Relaxed structures from a DFT study of the reaction Si-H* + Hf(NEtMe)4 → Si-Hf(NEtMe)3* + HNEtMe (ligand exchange on a hydrogen-ended surface) on Si(100)-(2×1), with one H on each dimer atom

They can include metastable forms and reference structures, such as a clean host or a free molecule. Learned potentials proposed many of the starting structures, and made any amorphous part.

A slab (C12H56HfN4Si56), relaxed in r2SCAN+rVV10 with the first 32 atoms held:
129
Lattice="10.8715 0 0 0 10.8715 0 0 0 30" pbc="T T F"
H 0.806 0.806 6.005
H 6.239 0.804 6
H 1.912 1.912 6.005
H 7.35 1.914 6
H 3.524 3.524 6.005
H 8.957 3.522 6
H 4.63 4.63 6.005
H 10.068 4.632 6
H 0.804 6.239 6
H 6.242 6.242 6.005
H 7.348 7.348 6.005
H 1.914 7.35 6
H 3.522 8.957 6
H 8.959 8.959 6.005
H 4.632 10.068 6
H 10.066 10.066 6.005
Si 0 0 6.928
Si 5.436 0 6.928
Si 2.718 2.718 6.928
Si 8.154 2.718 6.928
Si 0 5.436 6.928
Si 5.436 5.436 6.928
Si 2.718 8.154 6.928
Si 8.154 8.154 6.928
Si 4.077 1.359 8.287
Si 9.513 1.359 8.287
Si 1.359 4.077 8.287
Si 6.795 4.077 8.287
Si 4.077 6.795 8.287
Si 9.513 6.795 8.287
Si 1.359 9.513 8.287
Si 6.795 9.513 8.287
Si 8.131 0.025 9.642
Si 5.46 2.694 9.644
Si 10.846 2.741 9.644
Si 8.176 5.414 9.645
Si 2.696 5.459 9.642
Si 0.022 8.13 9.643
Si 5.413 8.175 9.644
Si 2.742 10.849 9.643
Si 1.357 1.358 10.915
Si 4.078 4.077 10.916
Si 6.793 6.795 10.922
Si 9.511 9.514 10.916
Si 6.8 1.362 11.084
Si 9.509 4.076 11.087
Si 1.356 6.79 11.082
Si 4.078 9.513 11.083
Si 2.712 2.724 12.227
Si 5.441 5.427 12.238
Si 8.148 8.163 12.234
Si 0.002 10.868 12.231
Si 5.442 0.003 12.479
Si 8.155 2.719 12.496
Si 10.868 5.433 12.487
Si 2.716 8.15 12.476
Si 9.596 1.277 13.727
Si 4.004 1.441 13.703
Si 1.427 3.994 13.733
Si 6.721 4.152 13.749
Si 4.148 6.715 13.714
Si 9.434 6.878 13.716
Si 6.871 9.448 13.736
Si 1.284 9.579 13.721
Si 2.232 0.495 14.919
Si 0.522 2.187 14.949
Si 4.91 3.226 14.942
Si 3.215 4.933 14.941
Si 7.645 5.964 14.942
Si 5.933 7.648 14.929
Si 10.361 8.66 14.943
Si 8.667 10.37 14.954
H 2.651 0.116 16.299
H 5.237 2.834 16.344
H 8.276 2.989 16.334
H 2.842 5.313 16.337
H 8.027 5.647 16.347
H 5.542 7.987 16.329
H 10.731 8.262 16.335
H 8.317 10.77 16.349
H 0.157 2.511 16.357
H 5.83 0.331 17.159
H 10.077 4.219 17.306
H 7.282 1.952 17.366
C 7.899 2.851 17.365
H 7.247 3.713 17.577
H 7.592 8.86 17.695
H 1.772 9.119 17.766
H 5.38 9.611 17.774
H 10.869 10.83 17.79
C 5.472 10.664 18.041
H 1.536 0.675 18.243
H 4.471 0.16 18.281
N 8.98 2.741 18.317
C 9.779 3.951 18.334
H 9.114 8.958 18.583
C 0.756 10.847 18.593
H 9.159 4.798 18.682
C 8.041 9.156 18.656
C 1.364 9.453 18.722
H 0.82 3.064 18.816
H 0.61 8.732 19.047
N 7.81 10.544 18.979
C 0.149 3.836 19.2
H 0.688 4.785 19.218
C 6.408 10.859 19.231
H 7.627 8.484 19.426
H 2.177 9.444 19.449
H 6.345 1.035 19.563
Hf 9.099 1.139 19.594
N 0.141 0.482 19.808
H 6.029 10.257 20.076
H 10.768 3.578 20.234
H 1.927 1.336 20.546
H 8.307 3.879 20.751
C 1.085 0.707 20.879
H 1.512 10.647 21.273
N 8.499 1.886 21.399
C 8.14 3.27 21.642
H 8.036 10.029 21.576
H 0.595 1.222 21.708
H 7.079 3.37 21.919
H 9.673 10.374 22.151
C 8.612 10.484 22.386
H 8.729 3.703 22.465
C 8.237 1.074 22.575
H 7.172 1.143 22.854
H 8.411 9.918 23.297
H 8.798 1.483 23.433

A slab (C12H56HfN4Si56), relaxed in r2SCAN+rVV10 with the first 32 atoms held:
129
Lattice="10.8715 0 0 0 10.8715 0 0 0 30" pbc="T T F"
H 0.806 0.806 6.005
H 6.239 0.804 6
H 1.912 1.912 6.005
H 7.35 1.914 6
H 3.524 3.524 6.005
H 8.957 3.522 6
H 4.63 4.63 6.005
H 10.068 4.632 6
H 0.804 6.239 6
H 6.242 6.242 6.005
H 7.348 7.348 6.005
H 1.914 7.35 6
H 3.522 8.957 6
H 8.959 8.959 6.005
H 4.632 10.068 6
H 10.066 10.066 6.005
Si 0 0 6.928
Si 5.436 0 6.928
Si 2.718 2.718 6.928
Si 8.154 2.718 6.928
Si 0 5.436 6.928
Si 5.436 5.436 6.928
Si 2.718 8.154 6.928
Si 8.154 8.154 6.928
Si 4.077 1.359 8.287
Si 9.513 1.359 8.287
Si 1.359 4.077 8.287
Si 6.795 4.077 8.287
Si 4.077 6.795 8.287
Si 9.513 6.795 8.287
Si 1.359 9.513 8.287
Si 6.795 9.513 8.287
Si 8.128 0.023 9.644
Si 5.461 2.691 9.643
Si 10.848 2.742 9.642
Si 8.177 5.413 9.644
Si 2.695 5.458 9.643
Si 0.021 8.133 9.643
Si 5.414 8.177 9.644
Si 2.743 10.849 9.644
Si 1.359 1.361 10.914
Si 4.078 4.073 10.913
Si 6.796 6.796 10.919
Si 9.509 9.514 10.92
Si 6.792 1.355 11.089
Si 9.51 4.074 11.084
Si 1.359 6.797 11.08
Si 4.083 9.516 11.085
Si 10.867 0.008 12.228
Si 2.721 2.715 12.231
Si 5.437 5.431 12.227
Si 8.151 8.156 12.241
Si 8.151 2.713 12.487
Si -0.001 5.437 12.477
Si 2.722 8.157 12.476
Si 5.437 10.869 12.501
Si 9.585 1.28 13.732
Si 3.996 1.437 13.738
Si 1.435 4.005 13.712
Si 6.716 4.148 13.723
Si 4.153 6.716 13.712
Si 9.44 6.869 13.723
Si 6.875 9.434 13.748
Si 1.285 9.595 13.708
Si 2.189 0.514 14.942
Si 0.501 2.227 14.936
Si 4.919 3.237 14.944
Si 3.217 4.938 14.935
Si 7.654 5.932 14.939
Si 5.943 7.626 14.941
Si 10.384 8.657 14.932
Si 8.678 10.356 14.959
H 2.529 0.129 16.344
H 0.148 2.628 16.328
H 5.283 2.883 16.345
H 2.837 5.32 16.329
H 8.042 5.547 16.328
H 5.538 7.964 16.336
H 10.811 8.276 16.31
H 8.319 10.727 16.359
H 4.903 10.828 16.401
H 8.314 2.372 16.97
H 6.296 0.783 17.097
C 5.515 0.045 17.301
H 8.084 7.926 17.364
H 5.996 9.948 17.464
H 10.265 0.483 17.631
H 7.109 4.235 18.028
H 9.319 9.001 17.999
C 8.431 2.526 18.061
H 9.341 3.137 18.172
H 10.075 6.678 18.182
H 4.206 1.434 18.294
C 8.587 8.245 18.298
C 4.674 0.454 18.498
H 6.32 2.734 18.534
C 7.244 3.312 18.595
H 3.837 10.617 18.62
C 9.973 0.762 18.658
N 8.615 1.263 18.747
H 6.056 7.53 18.667
C 9.324 7.045 18.886
H 10.707 1.498 19.018
H 8.644 6.218 19.098
N 7.626 8.861 19.188
H 10.098 10.734 19.279
H 7.402 3.573 19.645
C 6.535 7.972 19.555
N 5.462 0.526 19.714
H 9.826 7.323 19.816
Hf 7.423 10.812 19.765
H 5.762 8.524 20.102
H 6.859 7.145 20.2
H 4.282 2.023 20.632
C 4.671 1.011 20.826
H 3.8 0.366 21.019
H 10.14 1.72 21.595
H 7.679 2.091 21.632
N 7.95 0.027 21.722
H 5.269 1.044 21.738
H 8.001 8.858 22.171
C 8.134 1.349 22.302
C 9.59 1.741 22.538
C 8.221 9.816 22.644
H 9.658 2.748 22.955
H 9.269 9.786 22.971
H 10.08 1.059 23.235
H 7.575 1.417 23.249
H 7.599 9.898 23.549

A slab (C12H56HfN4Si56), relaxed in r2SCAN+rVV10 with the first 32 atoms held:
129
Lattice="10.8715 0 0 0 10.8715 0 0 0 30" pbc="T T F"
H 0.806 0.806 6.005
H 6.239 0.804 6
H 1.912 1.912 6.005
H 7.35 1.914 6
H 3.524 3.524 6.005
H 8.957 3.522 6
H 4.63 4.63 6.005
H 10.068 4.632 6
H 0.804 6.239 6
H 6.242 6.242 6.005
H 7.348 7.348 6.005
H 1.914 7.35 6
H 3.522 8.957 6
H 8.959 8.959 6.005
H 4.632 10.068 6
H 10.066 10.066 6.005
Si 0 0 6.928
Si 5.436 0 6.928
Si 2.718 2.718 6.928
Si 8.154 2.718 6.928
Si 0 5.436 6.928
Si 5.436 5.436 6.928
Si 2.718 8.154 6.928
Si 8.154 8.154 6.928
Si 4.077 1.359 8.287
Si 9.513 1.359 8.287
Si 1.359 4.077 8.287
Si 6.795 4.077 8.287
Si 4.077 6.795 8.287
Si 9.513 6.795 8.287
Si 1.359 9.513 8.287
Si 6.795 9.513 8.287
Si 8.132 0.022 9.644
Si 5.46 2.694 9.645
Si 10.848 2.74 9.642
Si 8.176 5.412 9.643
Si 2.693 5.461 9.642
Si 0.022 8.132 9.645
Si 5.411 8.179 9.641
Si 2.741 10.849 9.643
Si 1.356 1.357 10.916
Si 4.075 4.079 10.913
Si 6.794 6.797 10.913
Si 9.513 9.513 10.924
Si 6.798 1.356 11.086
Si 9.509 4.071 11.082
Si 1.359 6.796 11.084
Si 4.08 9.516 11.084
Si 0.001 0.001 12.241
Si 2.715 2.72 12.225
Si 5.434 5.44 12.226
Si 8.148 8.153 12.235
Si 8.155 2.71 12.491
Si 10.866 5.432 12.476
Si 2.721 8.159 12.482
Si 5.442 10.869 12.49
Si 9.589 1.274 13.743
Si 4.001 1.441 13.714
Si 1.427 4 13.714
Si 6.714 4.154 13.714
Si 4.156 6.727 13.721
Si 9.431 6.862 13.717
Si 6.876 9.434 13.74
Si 1.288 9.589 13.73
Si 2.222 0.514 14.94
Si 0.511 2.214 14.949
Si 4.908 3.248 14.919
Si 3.209 4.943 14.925
Si 7.645 5.93 14.941
Si 10.369 8.643 14.934
Si 5.945 7.641 14.955
Si 8.672 10.348 14.964
H 2.639 0.138 16.323
H 0.138 2.606 16.342
H 5.259 2.909 16.321
H 2.837 5.312 16.325
H 8.024 5.516 16.323
H 10.746 8.231 16.319
H 5.564 8.017 16.351
H 8.325 10.7 16.375
H 7.884 2.273 16.553
H 6.062 0.741 16.827
H 0.391 0.194 17.313
C 7.828 2.413 17.648
H 8.398 7.847 17.729
H 7.114 3.231 17.828
C 6.168 0.662 17.923
H 1.559 8.946 17.927
H 8.811 2.758 17.983
H 10.174 9.902 18.042
H 4.04 1.009 18.187
H 6.133 10.462 18.151
N 7.464 1.187 18.324
C 0.156 10.564 18.269
H 5.03 2.439 18.472
H 8.901 6.346 18.526
C 4.989 1.356 18.603
C 8.315 7.26 18.649
H 1.119 2.159 18.704
C 1.346 9.703 18.684
H 7.269 6.97 18.767
H 2.245 10.309 18.806
N 10.605 0.664 19.262
C 0.732 1.651 19.601
H 1.147 9.201 19.635
H 4.993 1.15 19.677
H 9.88 8.296 19.688
Hf 8.659 0.393 19.774
C 8.819 8.073 19.839
H 6.088 8.627 19.914
N 8.108 9.318 20.049
H 1.596 1.221 20.127
H 0.293 2.407 20.255
H 7.165 3.019 20.378
C 6.778 9.135 20.602
H 8.764 7.454 20.75
H 6.326 10.107 20.841
N 8.282 1.567 21.41
C 7.494 2.784 21.392
H 6.803 8.554 21.537
H 8.072 3.641 21.77
H 6.596 2.698 22.024
H 10.536 0.198 22.19
H 9.131 10.022 22.45
C 9.646 0.048 22.809
C 8.736 1.264 22.755
H 9.276 2.135 23.163
H 7.873 1.108 23.424
H 9.977 10.729 23.83

A slab (C12H56HfN4Si56), relaxed in r2SCAN+rVV10 with the first 32 atoms held:
129
Lattice="10.8715 0 0 0 10.8715 0 0 0 30" pbc="T T F"
H 0.806 0.806 6.006
H 6.239 0.804 6
H 1.912 1.912 6.006
H 7.35 1.914 6
H 3.524 3.524 6.006
H 8.957 3.522 6
H 4.63 4.63 6.006
H 10.068 4.632 6
H 0.804 6.239 6
H 6.242 6.242 6.006
H 7.348 7.348 6.006
H 1.914 7.35 6
H 3.522 8.957 6
H 8.959 8.959 6.006
H 4.632 10.068 6
H 10.066 10.066 6.006
Si 0 0 6.928
Si 5.436 0 6.928
Si 2.718 2.718 6.928
Si 8.154 2.718 6.928
Si 0 5.436 6.928
Si 5.436 5.436 6.928
Si 2.718 8.154 6.928
Si 8.154 8.154 6.928
Si 4.077 1.359 8.287
Si 9.513 1.359 8.287
Si 1.359 4.077 8.287
Si 6.795 4.077 8.287
Si 4.077 6.795 8.287
Si 9.513 6.795 8.287
Si 1.359 9.513 8.287
Si 6.795 9.513 8.287
Si 8.129 0.022 9.643
Si 5.462 2.691 9.642
Si 10.85 2.74 9.644
Si 8.176 5.413 9.644
Si 2.695 5.458 9.641
Si 0.022 8.134 9.644
Si 5.413 8.179 9.645
Si 2.741 10.849 9.646
Si 1.359 1.358 10.922
Si 4.079 4.074 10.91
Si 6.798 6.799 10.918
Si 9.509 9.515 10.92
Si 6.791 1.351 11.087
Si 9.511 4.074 11.082
Si 1.362 6.8 11.079
Si 4.081 9.517 11.089
Si 10.862 0.005 12.237
Si 2.731 2.711 12.231
Si 5.431 5.439 12.221
Si 8.155 8.156 12.241
Si 8.151 2.71 12.481
Si 0.002 5.44 12.472
Si 2.72 8.159 12.483
Si 5.439 10.867 12.504
Si 9.579 1.283 13.741
Si 4.001 1.433 13.748
Si 1.443 4.009 13.697
Si 6.712 4.149 13.702
Si 4.158 6.722 13.72
Si 9.445 6.869 13.723
Si 6.876 9.429 13.749
Si 1.277 9.59 13.718
Si 2.185 0.514 14.94
Si 0.509 2.235 14.92
Si 4.924 3.246 14.939
Si 3.217 4.94 14.932
Si 7.657 5.918 14.922
Si 5.954 7.622 14.952
Si 10.375 8.653 14.951
Si 8.671 10.353 14.968
H 2.498 0.131 16.345
H 0.176 2.663 16.308
H 5.311 2.921 16.343
H 2.833 5.313 16.327
H 8.05 5.494 16.296
H 10.772 8.28 16.342
H 4.983 10.319 16.315
H 5.586 7.969 16.355
H 8.308 10.706 16.375
H 6.21 0.598 16.873
C 5.312 0.053 17.178
H 4.526 0.8 17.358
H 9.3 1.97 17.434
H 7.649 7.809 17.56
H 4.001 8.792 17.898
H 7.043 2.718 18.029
H 10.19 10.532 18.013
H 0.557 0.926 18.095
H 9.195 7.147 18.08
N 5.586 10.097 18.33
C 8.217 7.499 18.444
C 10.501 0.565 18.543
C 9.428 1.635 18.478
H 7.41 5.479 18.462
H 2.945 0.053 18.768
C 4.428 9.327 18.762
N 8.156 1.187 18.993
C 7.183 2.265 19.023
H 9.764 2.525 19.034
C 7.481 6.345 19.124
H 6.195 1.902 19.344
N 8.4 8.657 19.302
H 6.467 6.648 19.394
C 3.337 10.156 19.436
H 4.762 8.551 19.461
Hf 7.242 10.319 19.508
H 10.714 0.289 19.579
H 7.475 3.067 19.717
H 10.454 8.386 19.743
H 2.498 9.522 19.733
H 7.993 6.025 20.033
C 9.484 8.489 20.253
H 3.736 10.646 20.327
H 9.353 7.612 20.901
H 9.556 9.361 20.913
H 6.198 8.368 21.342
N 6.636 10.399 21.457
H 6.775 1.596 21.755
C 6.165 9.175 22.086
C 6.509 0.692 22.307
H 5.106 9.284 22.377
H 5.477 0.815 22.673
H 8.028 8.62 23.039
H 7.163 0.652 23.188
C 6.975 8.731 23.303
H 6.609 7.771 23.674
H 6.901 9.45 24.119

A slab (C9H47HfN3Si56), relaxed in r2SCAN+rVV10 with the first 32 atoms held:
116
Lattice="10.8715 0 0 0 10.8715 0 0 0 30" pbc="T T F"
H 0.806 0.806 6.005
H 6.239 0.804 6
H 1.912 1.912 6.005
H 7.35 1.914 6
H 3.524 3.524 6.005
H 8.957 3.522 6
H 4.63 4.63 6.005
H 10.068 4.632 6
H 0.804 6.239 6
H 6.242 6.242 6.005
H 7.348 7.348 6.005
H 1.914 7.35 6
H 3.522 8.957 6
H 8.959 8.959 6.005
H 4.632 10.068 6
H 10.066 10.066 6.005
Si 0 0 6.928
Si 5.436 0 6.928
Si 2.718 2.718 6.928
Si 8.154 2.718 6.928
Si 0 5.436 6.928
Si 5.436 5.436 6.928
Si 2.718 8.154 6.928
Si 8.154 8.154 6.928
Si 4.077 1.359 8.287
Si 9.513 1.359 8.287
Si 1.359 4.077 8.287
Si 6.795 4.077 8.287
Si 4.077 6.795 8.287
Si 9.513 6.795 8.287
Si 1.359 9.513 8.287
Si 6.795 9.513 8.287
Si 8.131 0.025 9.642
Si 5.465 2.692 9.64
Si 10.847 2.742 9.644
Si 8.177 5.409 9.647
Si 2.695 5.459 9.641
Si 0.021 8.135 9.641
Si 5.411 8.176 9.644
Si 2.739 10.849 9.647
Si 1.35 1.357 10.921
Si 4.083 4.076 10.907
Si 6.796 6.796 10.917
Si 9.513 9.518 10.917
Si 6.8 1.361 11.086
Si 9.511 4.071 11.093
Si 1.356 6.796 11.076
Si 4.077 9.512 11.087
Si 10.854 0.011 12.247
Si 2.723 2.718 12.217
Si 5.437 5.432 12.228
Si 8.151 8.164 12.227
Si 8.163 2.703 12.505
Si 10.869 5.445 12.48
Si 2.706 8.155 12.481
Si 5.45 10.864 12.482
Si 4.007 1.43 13.703
Si 1.442 4.005 13.704
Si 6.724 4.152 13.726
Si 4.146 6.716 13.711
Si 9.439 6.892 13.717
Si 6.909 9.462 13.731
Si 1.262 9.587 13.723
Si 9.558 1.242 13.778
Si 2.215 0.505 14.916
Si 0.523 2.209 14.909
Si 4.925 3.219 14.925
Si 3.226 4.926 14.936
Si 7.642 5.965 14.919
Si 5.943 7.659 14.895
Si 10.322 8.699 14.948
Si 8.589 10.399 15.122
H 2.576 0.15 16.322
H 0.253 2.61 16.323
H 5.293 2.809 16.314
H 2.847 5.297 16.335
H 8.004 5.64 16.335
H 5.589 7.995 16.302
H 10.785 8.24 16.294
H 8.031 3.352 16.673
H 5.237 0.23 16.944
H 9.204 2.101 17.025
H 4.463 9.553 17.221
C 8.481 2.788 17.505
C 4.992 10.367 17.728
Hf 7.819 0.049 17.77
H 10.03 4.253 17.831
H 0.754 0.878 18.207
N 7.468 1.979 18.169
H 8.786 8.42 18.187
H 6.051 3.539 18.271
C 9.249 3.748 18.403
N 6.197 9.927 18.412
H 4.288 10.857 18.417
H 6.313 7.142 18.541
H 10.502 8.565 18.522
H 4.615 7.62 18.568
H 8.589 4.517 18.809
H 1.245 10.175 18.835
C 6.461 2.726 18.886
C 9.513 8.876 18.876
N 9.358 10.323 18.905
C 0.824 0.272 19.113
C 5.541 7.622 19.146
H 5.639 2.066 19.168
H 9.719 3.22 19.236
C 5.96 9.037 19.535
C 10.322 0.123 19.76
H 1.524 0.757 19.798
H 6.859 3.177 19.804
H 9.343 8.435 19.868
H 9.927 1.112 20.007
H 5.377 7.019 20.041
H 6.878 8.99 20.129
H 5.188 9.477 20.186
H 10.415 10.446 20.709

A slab (C9H47HfN3Si56), relaxed in r2SCAN+rVV10 with the first 32 atoms held:
116
Lattice="10.8715 0 0 0 10.8715 0 0 0 30" pbc="T T F"
H 0.806 0.806 6.005
H 6.239 0.804 6
H 1.912 1.912 6.005
H 7.35 1.914 6
H 3.524 3.524 6.005
H 8.957 3.522 6
H 4.63 4.63 6.005
H 10.068 4.632 6
H 0.804 6.239 6
H 6.242 6.242 6.005
H 7.348 7.348 6.005
H 1.914 7.35 6
H 3.522 8.957 6
H 8.959 8.959 6.005
H 4.632 10.068 6
H 10.066 10.066 6.005
Si 0 0 6.928
Si 5.436 0 6.928
Si 2.718 2.718 6.928
Si 8.154 2.718 6.928
Si 0 5.436 6.928
Si 5.436 5.436 6.928
Si 2.718 8.154 6.928
Si 8.154 8.154 6.928
Si 4.077 1.359 8.287
Si 9.513 1.359 8.287
Si 1.359 4.077 8.287
Si 6.795 4.077 8.287
Si 4.077 6.795 8.287
Si 9.513 6.795 8.287
Si 1.359 9.513 8.287
Si 6.795 9.513 8.287
Si 8.129 0.024 9.642
Si 5.465 2.691 9.641
Si 10.847 2.742 9.643
Si 8.177 5.41 9.646
Si 2.696 5.459 9.641
Si 0.02 8.136 9.642
Si 5.412 8.176 9.643
Si 2.74 10.848 9.647
Si 1.351 1.358 10.918
Si 4.084 4.075 10.908
Si 6.795 6.796 10.917
Si 9.509 9.517 10.919
Si 6.796 1.357 11.088
Si 9.51 4.069 11.09
Si 1.359 6.798 11.074
Si 4.081 9.513 11.088
Si 10.852 0.013 12.241
Si 2.725 2.716 12.217
Si 5.438 5.434 12.229
Si 8.146 8.162 12.233
Si 8.16 2.701 12.5
Si 10.87 5.445 12.472
Si 2.712 8.156 12.48
Si 5.451 10.86 12.494
Si 4.003 1.429 13.713
Si 1.441 4.01 13.694
Si 6.724 4.149 13.722
Si 4.151 6.72 13.717
Si 9.44 6.886 13.713
Si 1.264 9.59 13.71
Si 9.557 1.245 13.772
Si 6.91 9.456 13.751
Si 2.195 0.513 14.912
Si 0.515 2.221 14.898
Si 4.921 3.228 14.922
Si 3.221 4.93 14.931
Si 7.652 5.951 14.922
Si 5.952 7.643 14.918
Si 10.335 8.692 14.934
Si 8.609 10.395 15.12
H 2.515 0.161 16.327
H 0.255 2.625 16.311
H 5.29 2.84 16.316
H 2.84 5.296 16.331
H 8.018 5.614 16.335
H 5.604 7.944 16.338
H 10.812 8.228 16.271
H 5.562 0.452 16.673
H 8.209 3.278 16.724
H 4.579 9.862 16.697
H 9.312 1.985 17.135
C 5.098 10.58 17.344
C 8.591 2.697 17.579
Hf 7.818 10.862 17.762
H 4.341 0.246 17.933
H 10.174 4.1 17.995
H 9.041 8.333 18.091
N 7.515 1.923 18.184
H 6.16 3.54 18.234
N 6.09 9.929 18.189
H 0.588 1.067 18.383
C 9.342 3.629 18.521
H 4.85 8.282 18.516
H 10.711 8.684 18.493
C 9.68 8.837 18.827
C 6.502 2.702 18.857
H 8.688 4.425 18.883
N 9.336 10.247 18.928
H 1.237 10.411 18.98
H 5.638 2.073 19.081
C 5.473 8.983 19.094
C 0.692 0.439 19.271
H 7.096 7.572 19.262
H 9.738 3.09 19.384
H 6.864 3.121 19.804
H 9.547 8.322 19.789
H 4.781 9.52 19.763
C 10.192 0.104 19.851
C 6.487 8.207 19.908
H 1.301 0.977 20.002
H 9.681 1.028 20.134
H 7.153 8.885 20.447
H 5.984 7.568 20.634
H 10.313 10.389 20.774

A slab (C9H47HfN3Si56), relaxed in r2SCAN+rVV10 with the first 32 atoms held:
116
Lattice="10.8715 0 0 0 10.8715 0 0 0 30" pbc="T T F"
H 0.806 0.806 6.005
H 6.239 0.804 6
H 1.912 1.912 6.005
H 7.35 1.914 6
H 3.524 3.524 6.005
H 8.957 3.522 6
H 4.63 4.63 6.005
H 10.068 4.632 6
H 0.804 6.239 6
H 6.242 6.242 6.005
H 7.348 7.348 6.005
H 1.914 7.35 6
H 3.522 8.957 6
H 8.959 8.959 6.005
H 4.632 10.068 6
H 10.066 10.066 6.005
Si 0 0 6.928
Si 5.436 0 6.928
Si 2.718 2.718 6.928
Si 8.154 2.718 6.928
Si 0 5.436 6.928
Si 5.436 5.436 6.928
Si 2.718 8.154 6.928
Si 8.154 8.154 6.928
Si 4.077 1.359 8.287
Si 9.513 1.359 8.287
Si 1.359 4.077 8.287
Si 6.795 4.077 8.287
Si 4.077 6.795 8.287
Si 9.513 6.795 8.287
Si 1.359 9.513 8.287
Si 6.795 9.513 8.287
Si 8.128 0.023 9.641
Si 5.463 2.691 9.641
Si 10.85 2.743 9.644
Si 8.177 5.41 9.647
Si 2.693 5.459 9.639
Si 0.021 8.134 9.642
Si 5.414 8.178 9.644
Si 2.742 10.848 9.648
Si 1.356 1.36 10.921
Si 4.077 4.074 10.906
Si 6.798 6.798 10.919
Si 9.508 9.515 10.915
Si 6.794 1.353 11.086
Si 9.513 4.072 11.09
Si 1.359 6.797 11.075
Si 4.084 9.515 11.091
Si 10.85 0.013 12.232
Si 2.729 2.715 12.228
Si 5.429 5.437 12.219
Si 8.153 8.161 12.239
Si 8.16 2.698 12.489
Si 0.002 5.445 12.478
Si 2.713 8.156 12.478
Si 5.452 10.861 12.503
Si 4.009 1.432 13.732
Si 1.442 4.007 13.705
Si 6.716 4.145 13.696
Si 4.149 6.719 13.718
Si 9.447 6.887 13.725
Si 1.266 9.594 13.699
Si 9.558 1.247 13.762
Si 6.916 9.454 13.755
Si 2.188 0.513 14.909
Si 0.505 2.219 14.905
Si 4.935 3.235 14.936
Si 3.224 4.93 14.938
Si 7.647 5.931 14.899
Si 5.953 7.637 14.919
Si 10.346 8.705 14.938
Si 8.613 10.409 15.122
H 2.495 0.142 16.321
H 0.216 2.607 16.316
H 5.337 2.879 16.332
H 2.845 5.303 16.336
H 8 5.534 16.291
H 5.593 7.95 16.339
H 10.83 8.278 16.289
H 8.759 2.467 16.681
H 5.735 10.195 16.774
H 4.629 0.659 16.925
H 8.64 7.925 17.105
H 8.894 3.987 17.546
C 5.201 10.811 17.529
H 3.616 9.342 17.619
C 8.638 2.935 17.666
Hf 7.947 10.685 17.84
H 7.584 2.879 17.942
H 7.624 6.95 18.143
H 10.01 6.233 18.215
C 8.428 7.702 18.159
N 6.192 0.639 18.336
C 4.257 9.899 18.304
H 10.594 2.502 18.445
C 9.544 2.295 18.702
N 9.362 0.857 18.832
H 5.037 2.346 18.778
C 9.68 7.103 18.788
H 10.494 7.83 18.794
N 7.938 8.913 18.797
H 4.822 9.185 18.905
H 3.609 10.476 18.967
C 5.656 1.587 19.279
H 0.44 0.484 19.554
H 9.371 2.775 19.679
C 10.262 0.32 19.839
H 6.472 2.099 19.792
H 9.499 6.777 19.814
H 5.034 1.11 20.047
H 10.106 10.121 19.963
H 6.621 7.899 20.103
C 7.385 8.691 20.117
H 6.915 9.605 20.487
H 10.108 0.809 20.811
H 8.152 8.397 20.846

A slab (C9H47HfN3Si56), relaxed in r2SCAN+rVV10 with the first 32 atoms held:
116
Lattice="10.8715 0 0 0 10.8715 0 0 0 30" pbc="T T F"
H 0.806 0.806 6.006
H 6.239 0.804 6
H 1.912 1.912 6.006
H 7.35 1.914 6
H 3.524 3.524 6.006
H 8.957 3.522 6
H 4.63 4.63 6.006
H 10.068 4.632 6
H 0.804 6.239 6
H 6.242 6.242 6.006
H 7.348 7.348 6.006
H 1.914 7.35 6
H 3.522 8.957 6
H 8.959 8.959 6.006
H 4.632 10.068 6
H 10.066 10.066 6.006
Si 0 0 6.928
Si 5.436 0 6.928
Si 2.718 2.718 6.928
Si 8.154 2.718 6.928
Si 0 5.436 6.928
Si 5.436 5.436 6.928
Si 2.718 8.154 6.928
Si 8.154 8.154 6.928
Si 4.077 1.359 8.287
Si 9.513 1.359 8.287
Si 1.359 4.077 8.287
Si 6.795 4.077 8.287
Si 4.077 6.795 8.287
Si 9.513 6.795 8.287
Si 1.359 9.513 8.287
Si 6.795 9.513 8.287
Si 8.131 0.024 9.643
Si 5.465 2.691 9.641
Si 10.847 2.743 9.644
Si 8.177 5.41 9.646
Si 2.696 5.46 9.641
Si 0.021 8.136 9.643
Si 5.412 8.176 9.644
Si 2.739 10.849 9.647
Si 1.349 1.357 10.92
Si 4.085 4.077 10.906
Si 6.797 6.796 10.918
Si 9.511 9.517 10.92
Si 6.799 1.358 11.087
Si 9.51 4.072 11.091
Si 1.359 6.799 11.076
Si 4.078 9.512 11.088
Si 10.852 0.013 12.247
Si 2.724 2.719 12.213
Si 5.438 5.434 12.23
Si 8.149 8.162 12.234
Si 8.162 2.702 12.501
Si 10.869 5.447 12.476
Si 2.709 8.156 12.484
Si 5.451 10.86 12.487
Si 4.005 1.431 13.701
Si 1.443 4.01 13.694
Si 6.724 4.149 13.722
Si 4.151 6.719 13.718
Si 9.442 6.889 13.721
Si 6.907 9.456 13.744
Si 1.262 9.589 13.72
Si 9.556 1.247 13.776
Si 2.205 0.514 14.907
Si 0.52 2.219 14.9
Si 4.922 3.223 14.92
Si 3.223 4.928 14.932
Si 7.651 5.95 14.923
Si 5.952 7.646 14.915
Si 10.325 8.7 14.948
Si 8.595 10.401 15.12
H 2.549 0.17 16.318
H 0.267 2.626 16.314
H 5.287 2.82 16.31
H 2.841 5.295 16.332
H 8.016 5.607 16.334
H 5.604 7.956 16.332
H 10.792 8.248 16.295
H 5.344 0.362 16.764
H 8.347 3.275 16.761
H 4.45 9.723 16.916
H 9.389 1.955 17.238
C 4.987 10.488 17.492
C 8.659 2.683 17.637
Hf 7.797 10.866 17.759
H 4.26 0.132 18.132
H 0.73 0.617 18.129
H 8.637 8.288 18.137
N 7.529 1.937 18.172
H 6.22 3.592 18.168
H 10.257 4.032 18.159
N 6.098 9.914 18.234
H 10.355 8.345 18.484
C 9.371 3.597 18.625
H 5.141 8.096 18.626
H 1.175 9.888 18.721
C 6.507 2.741 18.801
C 9.38 8.699 18.836
H 8.722 4.419 18.932
N 9.298 10.152 18.88
H 5.615 2.138 18.978
C 0.803 10.869 19.026
C 5.709 8.871 19.163
H 9.681 3.054 19.52
H 6.618 8.391 19.538
H 1.543 0.446 19.693
C 10.316 10.768 19.713
H 6.837 3.143 19.766
H 9.185 8.256 19.823
H 9.974 0.899 19.986
H 3.934 9.798 20.021
C 4.886 9.374 20.345
H 10.412 10.203 20.652
H 5.435 10.143 20.892
H 4.665 8.553 21.03
